Relaxed surfaces of TaRhO4 (I41md)

Miller indices refer to the conventional cell with roughly a = 6.6 Å, c = 6.0 Å. A slab's termination, or an adsorbate's site, needn't be the most stable one. Unless it was free, the lattice is the bulk crystal's, which may come from another functional.

A (100) slab (32 O, 8 Rh and 8 Ta atoms), relaxed in r2SCAN:
48
Lattice="6.0311 0 0 0 6.6811 0 0 0 27.6152" pbc="T T F"
O 1.473 0 7.327
O 4.51 0 7.487
Ta 0.041 0 8.469
Rh 2.942 0 8.728
O 2.862 2.022 8.692
O 0.025 2.077 8.681
O 0.025 4.604 8.681
O 2.862 4.659 8.692
Rh 4.436 3.341 8.844
Ta 1.497 3.341 9.055
O 1.337 0 10.034
O 4.506 0 10.061
O 4.414 3.341 10.804
O 1.509 3.341 10.904
Ta 4.556 0 11.937
Rh 1.471 0 12.025
O 3.038 1.339 12.103
O 5.936 1.34 12.116
O 3.038 5.342 12.103
O 5.936 5.341 12.116
Rh 5.983 3.341 12.171
Ta 3.094 3.341 12.312
O 1.531 3.341 13.467
O 4.481 3.341 13.567
O 1.466 0 14.049
O 4.547 0 14.148
Ta 0.078 0 15.304
Rh 2.968 0 15.444
O 0.023 2.002 15.512
O 2.921 2 15.499
O 0.023 4.679 15.512
O 2.921 4.681 15.499
Rh 4.486 3.341 15.59
Ta 1.541 3.341 15.678
O 4.524 0 16.711
O 1.399 0 16.811
O 1.49 3.341 17.554
O 4.353 3.341 17.581
Ta 4.513 0 18.561
Rh 1.42 0 18.771
O 3.04 1.264 18.935
O 5.878 1.319 18.923
Rh 5.958 3.341 18.887
O 3.04 5.417 18.935
O 5.878 5.362 18.923
Ta 3.057 3.341 19.147
O 1.495 3.341 20.128
O 4.489 3.341 20.288
